Relaxed point defects in CdTeO4 (P2/c)

Each is one defect in a periodic cell, named by the atoms that it adds and removes. Nearby atoms may have rearranged, and its site needn't be the most stable one. Unless it was free, the lattice is the bulk crystal's, which may come from another functional.

Te in place of one Cd atom (Cd11O48Te13, charge +4), loosely relaxed in r2SCAN:
72
Lattice="5.4734 -5.8622 -5.1512 5.4734 5.8622 -5.1512 4.2165 0 10.3554" pbc="T T T"
O 9.675 -0.628 -8.292
Te 8.183 1.97 -6.384
Cd 10.531 -1.197 -6.256
O 9.321 0.76 -5.615
O 8.79 -2.444 -5.329
O 6.886 2.515 -4.915
O 6.658 -3.695 -4.672
O 6.627 -0.824 -4.512
O 11.737 -0.766 -4.511
O 6.512 5.229 -4.538
Te 5.357 -5.014 -3.839
Cd 5.353 1.074 -3.836
Te 7.858 3.86 -3.809
Te 7.806 -1.966 -3.711
Cd 10.452 1.004 -3.696
O 4.087 -0.827 -3.164
O 9.063 -0.804 -3.069
O 4.057 -3.691 -3.009
O 8.724 -3.506 -2.825
O 8.809 2.407 -2.839
O 3.829 2.522 -2.758
O 6.695 3.519 -2.283
O 6.33 -5.076 -2.169
O 6.658 -2.365 -2.167
O 6.487 0.812 -1.971
O 11.732 0.676 -1.868
Te 2.526 1.973 -1.29
Te 7.624 -3.83 -1.239
Cd 10.217 -1.031 -1.169
Cd 5.12 -0.937 -1.211
Te 7.681 2.017 -1.239
O 8.901 0.813 -0.556
O 3.724 0.801 -0.545
O 3.569 -2.353 -0.24
O 8.624 -2.437 -0.22
O 8.609 3.502 -0.246
O 6.486 -3.522 0.31
O 6.502 2.408 0.314
O 11.686 2.352 0.347
O 6.261 -0.8 0.658
O 11.44 -0.701 0.687
Te 7.467 -2.007 1.341
Te 12.546 -2.001 1.336
Cd 4.938 1.06 1.329
Cd 9.991 1.06 1.349
Te 7.466 3.875 1.34
O 8.67 -0.798 2.02
O 3.489 -0.701 1.99
O 8.665 5.101 2.036
O 8.453 -3.524 2.365
O 8.437 2.412 2.365
O 6.306 -2.439 2.896
O 11.358 -2.355 2.917
O 11.611 3.413 2.855
O 6.319 3.501 2.922
O 6.032 0.812 3.232
O 11.207 0.796 3.222
Cd 4.717 -1.035 3.845
Cd 9.873 4.665 3.778
Te 7.311 -3.833 3.908
Cd 9.809 -0.938 3.89
Te 7.252 2.018 3.912
O 3.201 0.677 4.539
O 8.447 0.815 4.646
O 8.602 -5.079 4.843
O 8.275 -2.37 4.843
O 8.233 3.521 4.96
O 6.126 2.404 5.517
O 5.872 -0.811 5.745
Te 7.13 -1.972 6.39
Cd 4.483 0.999 6.37
O 5.611 0.759 8.291

Te in place of one Cd atom (Cd11O48Te13, charge +2), loosely relaxed in r2SCAN:
72
Lattice="5.4734 -5.8622 -5.1512 5.4734 5.8622 -5.1512 4.2165 0 10.3554" pbc="T T T"
O 9.63 -0.716 -8.325
Te 8.111 2.007 -6.424
Cd 10.597 -1.107 -6.305
O 9.3 0.806 -5.691
O 9.005 -2.394 -5.398
O 6.901 2.455 -4.883
O 6.926 -3.545 -4.849
O 6.694 -0.813 -4.561
O 6.581 5.148 -4.55
O 11.771 -0.759 -4.526
Te 5.367 -5.044 -3.861
Cd 5.369 1.012 -3.861
Te 7.876 -2.009 -3.822
Cd 10.427 1.01 -3.793
Te 7.879 3.848 -3.832
O 4.046 -0.815 -3.164
O 9.076 -0.81 -3.114
O 3.814 -3.546 -2.872
O 8.803 -3.512 -2.841
O 8.826 2.394 -2.846
O 3.839 2.458 -2.838
O 6.708 -2.408 -2.267
O 6.72 3.508 -2.289
O 6.441 -5.095 -2.036
O 6.502 0.803 -1.984
O 11.613 0.745 -1.936
Te 7.675 -3.852 -1.26
Cd 5.163 -0.996 -1.269
Te 2.628 2.009 -1.297
Te 7.687 2.01 -1.256
Cd 10.218 -1.017 -1.227
O 3.805 0.789 -0.583
O 8.885 0.802 -0.554
O 8.631 -2.397 -0.255
O 3.534 -2.33 -0.272
O 8.621 3.498 -0.266
O 6.523 -3.508 0.296
O 11.625 2.349 0.326
O 6.519 2.401 0.3
O 6.275 -0.806 0.619
O 11.434 -0.733 0.631
Te 7.476 -2.015 1.317
Te 12.549 -2.016 1.312
Cd 4.955 1.028 1.298
Cd 9.998 1.026 1.336
Te 7.477 3.868 1.317
O 8.676 -0.806 2.015
O 3.521 -0.733 2.003
O 8.656 5.103 2.008
O 8.43 -3.508 2.339
O 8.436 2.401 2.334
O 6.321 -2.399 2.888
O 11.418 -2.331 2.902
O 6.332 3.497 2.898
O 11.425 3.468 2.881
O 6.07 0.802 3.187
O 11.15 0.79 3.216
Cd 9.834 4.756 3.786
Te 7.279 -3.853 3.896
Cd 4.736 -1.015 3.862
Cd 9.791 -0.997 3.902
Te 7.268 2.011 3.889
O 3.341 0.745 4.573
O 8.453 0.803 4.617
O 8.513 -5.097 4.67
O 8.246 -2.408 4.899
O 8.234 3.509 4.92
O 6.129 2.392 5.479
O 5.879 -0.809 5.749
Cd 4.528 1.012 6.428
Te 7.078 -2.009 6.454
O 5.655 0.808 8.326

Te in place of one Cd atom (Cd11O48Te13, charge +3, atomic moments summing to 0.9 μB), loosely relaxed in r2SCAN:
72
Lattice="5.4734 -5.8622 -5.1512 5.4734 5.8622 -5.1512 4.2165 0 10.3554" pbc="T T T"
O 9.654 -0.685 -8.317
Te 8.141 1.994 -6.42
Cd 10.579 -1.144 -6.29
O 9.326 0.799 -5.681
O 8.942 -2.41 -5.384
O 6.902 2.476 -4.897
O 6.859 -3.576 -4.809
O 6.678 -0.81 -4.557
O 6.559 5.179 -4.557
O 11.767 -0.758 -4.529
Te 5.368 -5.051 -3.861
Cd 5.369 1.035 -3.861
Te 7.854 -1.993 -3.798
Cd 10.438 1.001 -3.763
Te 7.883 3.847 -3.832
O 4.063 -0.812 -3.167
O 9.07 -0.807 -3.102
O 3.88 -3.577 -2.912
O 8.781 -3.508 -2.843
O 8.831 2.397 -2.847
O 3.837 2.477 -2.824
O 6.683 -2.404 -2.252
O 6.718 3.51 -2.295
O 6.414 -5.102 -2.105
O 6.503 0.805 -1.991
O 11.671 0.721 -1.915
Te 7.663 -3.83 -1.265
Cd 5.154 -0.977 -1.256
Te 2.596 1.995 -1.301
Te 7.689 2.01 -1.257
Cd 10.223 -1.024 -1.216
O 3.779 0.791 -0.578
O 8.894 0.801 -0.561
O 8.633 -2.407 -0.251
O 3.547 -2.33 -0.272
O 8.622 3.498 -0.264
O 6.513 -3.511 0.289
O 6.516 2.405 0.296
O 11.647 2.353 0.327
O 6.277 -0.8 0.622
O 11.444 -0.72 0.641
Te 7.476 -2.009 1.316
Te 12.545 -2.017 1.313
Cd 4.953 1.038 1.3
Cd 10.001 1.037 1.333
Te 7.477 3.867 1.317
O 8.676 -0.802 2.012
O 3.511 -0.72 1.993
O 8.66 5.104 2.012
O 8.44 -3.511 2.344
O 8.44 2.405 2.339
O 6.321 -2.408 2.884
O 11.404 -2.332 2.904
O 6.332 3.497 2.898
O 11.486 3.451 2.866
O 6.061 0.801 3.194
O 11.175 0.792 3.211
Cd 9.851 4.718 3.771
Te 7.291 -3.831 3.899
Cd 4.732 -1.023 3.851
Cd 9.8 -0.977 3.889
Te 7.266 2.01 3.89
O 3.281 0.72 4.549
O 8.452 0.804 4.624
O 8.541 -5.103 4.738
O 8.271 -2.405 4.885
O 8.236 3.509 4.928
O 6.124 2.395 5.48
O 5.886 -0.806 5.736
Te 7.101 -1.994 6.432
Cd 4.516 1.002 6.397
O 5.628 0.799 8.314

One Cd vacancy (Cd23O96Te24, charge -2), relaxed in r2SCAN:
143
Lattice="10.5278 -5.8622 -5.1336 5.8923 5.8622 -10.3201 4.6355 11.7244 5.1865" pbc="T T T"
O 14.712 2.406 -13.157
O 12.603 3.517 -12.584
O 12.364 0.819 -12.295
Te 13.583 2.033 -11.62
Cd 16.114 4.833 -11.597
Cd 11.041 4.859 -11.582
Te 18.634 7.876 -11.568
O 14.731 0.803 -10.87
O 14.772 6.669 -10.876
O 9.501 3.453 -10.585
O 14.528 3.507 -10.575
O 19.552 9.346 -10.571
O 12.436 2.387 -10.014
O 12.434 8.239 -10.008
O 17.464 8.222 -10.004
O 12.187 -0.793 -9.723
O 7.212 5.074 -9.673
O 12.204 5.088 -9.718
O 17.242 5.076 -9.702
O 17.152 10.889 -9.709
Te 13.388 -2.006 -9.018
Cd 10.854 1.01 -9.029
Te 8.353 3.845 -9.004
Te 13.378 3.857 -9.011
Cd 10.832 6.874 -8.998
Cd 15.903 6.866 -8.988
Te 13.369 9.72 -9.005
Te 18.385 9.713 -8.994
O 9.502 -0.781 -8.306
O 9.588 5.02 -8.292
O 14.56 5.074 -8.282
O 9.506 10.932 -8.328
O 14.545 10.939 -8.287
O 19.528 10.939 -8.325
O 9.273 2.352 -7.999
O 14.317 2.382 -7.992
O 14.318 8.241 -7.996
O 9.296 8.262 -8.004
O 12.235 -2.351 -7.442
O 7.186 3.478 -7.427
O 12.231 3.509 -7.423
O 17.232 9.319 -7.417
O 7.224 9.417 -7.416
O 12.224 9.359 -7.43
O 6.965 6.705 -7.198
O 6.921 0.782 -7.145
O 11.97 0.814 -7.13
O 17.034 6.648 -7.102
O 12 6.659 -7.134
O 11.96 12.521 -7.13
Cd 5.627 5.042 -6.644
Te 8.114 7.873 -6.456
Cd 10.638 -1.033 -6.419
Te 8.104 2.005 -6.432
Te 13.158 2.029 -6.417
Cd 10.651 4.863 -6.387
Cd 15.689 4.865 -6.4
Te 13.172 7.885 -6.415
Cd 10.613 10.705 -6.435
Cd 15.698 10.722 -6.418
Te 13.144 13.736 -6.406
O 9.297 0.794 -5.722
O 9.336 6.684 -5.721
O 14.357 6.672 -5.69
O 9.282 12.511 -5.719
O 14.332 12.503 -5.712
O 8.986 -2.3 -5.457
O 3.996 3.517 -5.476
O 9.052 3.485 -5.419
O 14.111 3.505 -5.398
O 9.065 9.347 -5.401
O 14.106 9.366 -5.414
O 12.014 8.247 -4.855
O 6.963 2.349 -4.848
O 12.013 2.401 -4.843
O 6.964 8.246 -4.845
O 17.071 8.233 -4.822
O 12.03 14.066 -4.82
O 11.781 -0.764 -4.552
O 6.68 5.047 -4.623
O 11.766 10.934 -4.558
O 6.701 -0.784 -4.537
O 11.796 5.093 -4.522
Te 7.872 3.86 -3.873
Cd 5.374 6.866 -3.891
Te 7.894 9.715 -3.852
Te 7.902 -2.012 -3.84
Cd 5.357 1.009 -3.849
Cd 10.427 1.019 -3.846
Te 12.976 3.868 -3.81
Cd 10.418 6.913 -3.84
Cd 15.474 6.875 -3.793
Te 12.951 9.721 -3.828
Cd 10.419 12.737 -3.837
O 4.027 5.088 -3.164
O 9.052 5.088 -3.161
O 9.069 -0.761 -3.135
O 14.167 5.054 -3.057
O 9.079 10.929 -3.122
O 3.796 2.392 -2.859
O 8.808 14.069 -2.857
O 8.838 2.394 -2.842
O 13.883 2.357 -2.831
O 8.826 8.246 -2.818
O 13.882 8.252 -2.835
O 6.739 3.501 -2.282
O 11.796 3.493 -2.263
O 6.734 9.367 -2.269
O 11.779 9.354 -2.279
O 1.484 0.806 -2.006
O 6.503 0.806 -1.975
O 11.55 0.804 -1.963
O 6.484 6.676 -1.986
O 11.507 6.69 -1.961
Te 2.636 2.038 -1.263
Te 7.692 2.021 -1.271
Cd 5.156 4.866 -1.285
Cd 10.196 4.871 -1.295
Te 7.665 7.891 -1.254
Te 7.693 13.742 -1.268
Te 12.73 7.878 -1.226
Cd 10.217 10.701 -1.234
O 3.848 0.819 -0.58
O 3.818 6.674 -0.575
O 8.837 6.661 -0.542
O 13.877 6.71 -0.482
O 8.875 12.523 -0.547
O 3.614 3.515 -0.283
O 8.625 3.503 -0.265
O 8.598 9.361 -0.238
O 1.502 2.405 0.275
O 6.504 8.247 0.317
O 11.547 8.271 0.32
O 6.297 5.076 0.597
O 6.28 10.94 0.616
Te 2.415 3.843 1.286
Cd 4.939 6.865 1.313
Cd 10.009 6.884 1.316
Te 7.447 9.719 1.351
O 8.649 10.93 2.043
O 8.393 8.227 2.325
O 6.311 9.377 2.935
Cd 4.692 10.913 4.099
